Relaxed structures: R32 Ni3Se2(10-11) on Pna21 CdP2(100)

8 cells of Ni3Se2(10-11) on 5 of CdP2(100), with [10-1-2] along [012]; the film is strained by +1.6% and −2.2% in the plane and +0.4% along its normal. The learned potential PET-MAD placed the film on the substrate, for up to three pairs of terminations. DFT then relaxed up to 6 Å on each side of the interface, with the rest of the substrate held and the rest of the film rigid, and the same atoms of each slab alone.

The interface (40 Cd, 72 Ni, 80 P and 48 Se atoms), relaxed in r2SCAN+rVV10:
240
Lattice="-10.3401 5.4024 0 -5.1701 -10.8047 0 0 0 44.8" pbc="T T F"
P -5.818 -8.306 7.168
P -10.988 -2.904 7.168
P -5.818 -2.904 7.168
P -10.988 2.499 7.168
P -5.818 2.499 7.168
Cd -12.715 -4.758 7.453
Cd -7.545 -4.758 7.453
Cd -2.375 -4.758 7.453
Cd -7.545 0.645 7.453
Cd -2.375 0.645 7.453
P -12.099 -6.962 8.46
P -6.929 -6.962 8.46
P -12.099 -1.56 8.46
P -6.929 -1.56 8.46
P -1.759 -1.56 8.46
P -4.46 -9.308 8.612
P -9.63 -3.906 8.612
P -4.46 -3.906 8.612
P -9.63 1.497 8.612
P -4.46 1.497 8.612
P -8.552 -7.787 9.718
P -13.722 -2.385 9.718
P -8.552 -2.385 9.718
P -3.382 -2.385 9.718
P -8.552 3.017 9.718
Cd -10.326 -5.959 10.059
Cd -5.156 -5.959 10.059
Cd -10.326 -0.557 10.059
Cd -5.156 -0.557 10.059
Cd -10.326 4.845 10.059
Cd -7.752 -8.645 11.952
Cd -12.922 -3.242 11.952
Cd -7.752 -3.242 11.952
Cd -2.582 -3.242 11.952
Cd -7.752 2.16 11.952
P -11.135 -5.085 12.287
P -5.965 -5.085 12.287
P -11.135 0.318 12.287
P -5.965 0.318 12.287
P -0.795 0.318 12.287
P -12.153 -6.628 13.411
P -6.983 -6.628 13.411
P -12.153 -1.226 13.411
P -6.983 -1.226 13.411
P -1.813 -1.226 13.411
P -14.738 -4.176 13.535
P -9.568 -4.176 13.535
P -4.398 -4.176 13.535
P -9.568 1.226 13.535
P -4.398 1.226 13.535
P -13.72 -5.72 14.659
P -8.55 -5.72 14.659
P -3.38 -5.72 14.659
P -8.55 -0.317 14.659
P -3.38 -0.317 14.659
Cd -10.337 -7.562 14.994
Cd -5.167 -7.562 14.994
Cd -10.337 -2.16 14.994
Cd -5.167 -2.16 14.994
Cd -10.337 3.242 14.994
Cd -12.922 -4.861 16.912
Cd -7.752 -4.861 16.912
Cd -2.582 -4.861 16.912
Cd -7.752 0.541 16.912
Cd -2.582 0.541 16.912
P -5.965 -8.421 17.247
P -11.135 -3.019 17.247
P -5.965 -3.019 17.247
P -11.135 2.384 17.247
P -5.965 2.384 17.247
P -12.153 -6.877 18.37
P -6.983 -6.877 18.37
P -12.153 -1.475 18.37
P -6.983 -1.475 18.37
P -1.813 -1.475 18.37
P -14.738 -3.927 18.495
P -9.568 -3.927 18.495
P -4.398 -3.927 18.495
P -9.568 1.475 18.495
P -4.398 1.475 18.495
P -8.55 -7.786 19.618
P -13.72 -2.384 19.618
P -8.55 -2.384 19.618
P -3.38 -2.384 19.618
P -8.55 3.019 19.618
Cd -10.337 -5.943 19.953
Cd -5.167 -5.944 19.953
Cd -10.337 -0.541 19.953
Cd -5.167 -0.541 19.953
Cd -10.337 4.861 19.953
Cd -7.601 -8.641 21.818
Cd -7.829 2.108 21.846
Cd -12.929 -3.264 21.862
Cd -2.633 -3.267 21.904
Cd -7.686 -3.236 21.852
P -11.075 -5.023 22.146
P -11.207 0.284 22.194
P -6.078 0.286 22.153
P -0.646 0.273 22.246
P -5.91 -5.07 22.262
P -12.081 -6.647 23.157
P -4.377 1.207 23.198
P -12.193 -1.271 23.331
P -1.835 -1.215 23.28
P -7.105 -6.51 23.37
P -9.533 -4.098 23.41
P -7.047 -1.21 23.391
P -9.627 1.191 23.436
P -14.552 -4.346 23.559
P -4.355 -4.253 23.602
Cd -10.144 -7.507 24.499
P -3.301 -0.113 24.496
P -3.513 -6.015 24.583
P -8.649 -0.305 24.636
Cd -5.411 -7.885 24.708
P -13.439 -5.918 24.68
P -8.535 -5.483 24.761
Cd -5.045 -2.015 24.759
Cd -10.391 -2.172 24.901
Cd -10.337 3.21 24.855
Ni -12.589 -5.501 26.745
Ni -3.316 -6.367 26.758
Ni -8.427 -4.43 26.819
Ni -9.472 -0.207 26.767
Se -10.78 -3.995 26.912
Se -11.764 0.349 26.869
Se -9.34 -8.062 27.032
Se -6.817 -2.626 26.96
Se -7.993 1.596 26.979
Se -5.638 -6.526 27.115
Se -2.933 -1.259 27.138
Ni -7.074 -8.283 27.19
Se -14.799 -5.174 27.165
Ni -4.523 -2.898 27.2
Ni -5.771 1.152 27.187
Ni -11.036 3.897 27.265
Ni -11.289 -1.808 27.777
Ni -10.073 -5.997 27.941
Ni -7.382 -0.541 28.019
Ni -4.835 -8.526 28.086
Ni -6.193 -4.537 28.121
Ni -2.234 -3.262 28.147
Ni -8.743 3.538 28.067
Ni -3.537 0.769 28.17
Ni -9.771 -3.619 28.992
Se -13.174 -2.457 29.034
Se -9.345 -1.277 29.045
Se -11.978 -6.6 29.099
Ni -4.522 -6.248 29.125
Se -8.149 -5.284 29.131
Ni -13.581 -4.864 29.089
Ni -10.952 0.413 29.056
Se -6.772 -9.346 29.248
Ni -8.463 -7.63 29.174
Se -4.179 -3.966 29.244
Ni -5.899 -2.251 29.164
Ni -1.984 -0.885 29.244
Se -5.492 0.056 29.223
Ni -7.156 1.822 29.154
Se -10.618 2.759 29.246
Se -9.516 -7.921 31.217
Se -5.602 -6.575 31.202
Ni -12.338 -5.594 31.21
Se -14.638 -5.211 31.189
Ni -8.499 -4.252 31.206
Se -10.785 -3.859 31.17
Se -6.934 -2.527 31.218
Ni -13.622 -1.553 31.21
Ni -9.748 -0.234 31.182
Se -12.044 0.169 31.189
Ni -5.892 1.147 31.239
Se -8.2 1.521 31.21
Ni -7.19 -8.279 31.255
Ni -4.614 -2.895 31.252
Se -3.046 -1.181 31.25
Ni -11.039 3.855 31.263
Ni -4.912 -8.603 32.267
Ni -10.082 -5.902 32.267
Ni -6.205 -4.551 32.267
Ni -2.327 -3.201 32.267
Ni -11.375 -1.85 32.267
Ni -7.497 -0.499 32.267
Ni -3.619 0.851 32.267
Ni -8.79 3.552 32.267
Ni -8.479 -7.621 33.315
Ni -4.602 -6.271 33.315
Ni -13.65 -4.92 33.315
Ni -9.772 -3.57 33.315
Ni -5.894 -2.219 33.315
Ni -2.017 -0.869 33.315
Ni -11.065 0.482 33.315
Ni -7.187 1.833 33.315
Se -6.821 -9.333 33.355
Se -11.992 -6.631 33.355
Se -8.114 -5.281 33.355
Se -4.236 -3.93 33.355
Se -13.284 -2.58 33.355
Se -9.406 -1.229 33.355
Se -5.529 0.121 33.355
Se -10.699 2.823 33.355
Ni -7.192 -8.324 35.397
Se -9.542 -7.889 35.386
Se -5.665 -6.538 35.386
Ni -12.362 -5.623 35.397
Se -14.712 -5.188 35.386
Ni -8.484 -4.272 35.397
Se -10.835 -3.837 35.386
Ni -4.607 -2.921 35.397
Se -6.957 -2.486 35.386
Ni -13.654 -1.571 35.397
Se -3.08 -1.136 35.386
Ni -9.777 -0.22 35.397
Se -12.127 0.215 35.386
Ni -5.899 1.13 35.397
Se -8.25 1.565 35.386
Ni -11.069 3.832 35.397
Ni -4.968 -8.547 36.494
Ni -10.138 -5.845 36.494
Ni -6.26 -4.495 36.494
Ni -2.383 -3.144 36.494
Ni -11.43 -1.794 36.494
Ni -7.553 -0.443 36.494
Ni -3.675 0.908 36.494
Ni -8.845 3.609 36.494
Ni -8.414 -7.449 37.342
Ni -4.537 -6.098 37.342
Ni -13.585 -4.748 37.342
Ni -9.707 -3.397 37.342
Ni -5.829 -2.047 37.342
Ni -1.952 -0.696 37.342
Ni -10.999 0.655 37.342
Ni -7.122 2.005 37.342
Se -6.92 -9.21 37.662
Se -12.09 -6.509 37.662
Se -8.213 -5.159 37.662
Se -4.335 -3.808 37.662
Se -13.383 -2.457 37.662
Se -9.505 -1.107 37.662
Se -5.628 0.244 37.662
Se -10.798 2.945 37.662

The strained slab of R32 Ni3Se2(10-11) alone (72 Ni and 48 Se atoms), relaxed in r2SCAN+rVV10:
120
Lattice="-10.3401 5.4024 0 -5.1701 -10.8047 0 0 0 24" pbc="T T F"
Se -9.299 -7.954 6.635
Se -5.421 -6.603 6.635
Se -14.469 -5.253 6.635
Se -10.591 -3.902 6.635
Se -6.714 -2.551 6.635
Se -2.836 -1.201 6.635
Se -11.884 0.15 6.635
Se -8.006 1.5 6.635
Ni -7.037 -8.2 6.917
Ni -12.207 -5.499 6.917
Ni -8.33 -4.149 6.917
Ni -4.452 -2.798 6.917
Ni -13.5 -1.448 6.917
Ni -9.622 -0.097 6.917
Ni -5.745 1.254 6.917
Ni -10.915 3.955 6.917
Ni -4.78 -8.643 7.759
Ni -9.95 -5.942 7.759
Ni -6.072 -4.592 7.759
Ni -2.195 -3.241 7.759
Ni -11.243 -1.89 7.759
Ni -7.365 -0.54 7.759
Ni -3.487 0.811 7.759
Ni -8.658 3.512 7.759
Se -6.715 -9.384 8.893
Ni -8.434 -7.668 8.851
Se -11.886 -6.683 8.894
Ni -4.556 -6.318 8.851
Se -8.008 -5.332 8.894
Ni -13.604 -4.967 8.851
Se -4.131 -3.981 8.893
Ni -9.726 -3.616 8.851
Se -13.178 -2.631 8.893
Ni -5.849 -2.266 8.851
Se -9.3 -1.28 8.893
Ni -1.971 -0.915 8.851
Se -5.423 0.07 8.893
Ni -11.019 0.435 8.851
Ni -7.142 1.786 8.851
Se -10.593 2.771 8.893
Ni -7.15 -8.338 10.942
Se -9.461 -7.959 10.924
Se -5.583 -6.608 10.924
Ni -12.32 -5.637 10.942
Se -14.631 -5.258 10.924
Ni -8.442 -4.286 10.942
Se -10.753 -3.907 10.924
Ni -4.565 -2.936 10.942
Se -6.876 -2.556 10.924
Ni -13.613 -1.585 10.942
Se -2.998 -1.206 10.924
Ni -9.735 -0.234 10.942
Se -12.046 0.145 10.924
Ni -5.857 1.116 10.942
Se -8.168 1.495 10.924
Ni -11.027 3.817 10.942
Ni -4.879 -8.638 11.986
Ni -10.049 -5.937 11.986
Ni -6.171 -4.586 11.986
Ni -2.294 -3.235 11.986
Ni -11.341 -1.885 11.986
Ni -7.464 -0.534 11.986
Ni -3.586 0.816 11.986
Ni -8.756 3.518 11.986
Ni -8.446 -7.656 13.034
Ni -4.569 -6.306 13.034
Ni -13.616 -4.955 13.034
Ni -9.739 -3.604 13.034
Ni -5.861 -2.254 13.034
Ni -1.984 -0.903 13.034
Ni -11.031 0.447 13.034
Ni -7.154 1.798 13.034
Se -6.788 -9.367 13.074
Se -11.958 -6.666 13.074
Se -8.081 -5.316 13.074
Se -4.203 -3.965 13.074
Se -13.251 -2.614 13.074
Se -9.373 -1.264 13.074
Se -5.496 0.087 13.074
Se -10.666 2.788 13.074
Ni -7.158 -8.358 15.116
Se -9.509 -7.923 15.105
Se -5.631 -6.573 15.105
Ni -12.328 -5.657 15.116
Se -14.679 -5.222 15.105
Ni -8.451 -4.307 15.116
Se -10.801 -3.872 15.105
Ni -4.573 -2.956 15.116
Se -6.924 -2.521 15.105
Ni -13.621 -1.605 15.116
Se -3.046 -1.171 15.105
Ni -9.743 -0.255 15.116
Se -12.094 0.18 15.105
Ni -5.866 1.096 15.116
Se -8.216 1.531 15.105
Ni -11.036 3.797 15.116
Ni -4.934 -8.581 16.213
Ni -10.104 -5.88 16.213
Ni -6.227 -4.529 16.213
Ni -2.349 -3.179 16.213
Ni -11.397 -1.828 16.213
Ni -7.519 -0.478 16.213
Ni -3.642 0.873 16.213
Ni -8.812 3.574 16.213
Ni -8.381 -7.484 17.061
Ni -4.504 -6.133 17.061
Ni -13.551 -4.783 17.061
Ni -9.674 -3.432 17.061
Ni -5.796 -2.081 17.061
Ni -1.919 -0.731 17.061
Ni -10.966 0.62 17.061
Ni -7.089 1.97 17.061
Se -6.887 -9.245 17.381
Se -12.057 -6.544 17.381
Se -8.18 -5.193 17.381
Se -4.302 -3.843 17.381
Se -13.35 -2.492 17.381
Se -9.472 -1.142 17.381
Se -5.595 0.209 17.381
Se -10.765 2.91 17.381
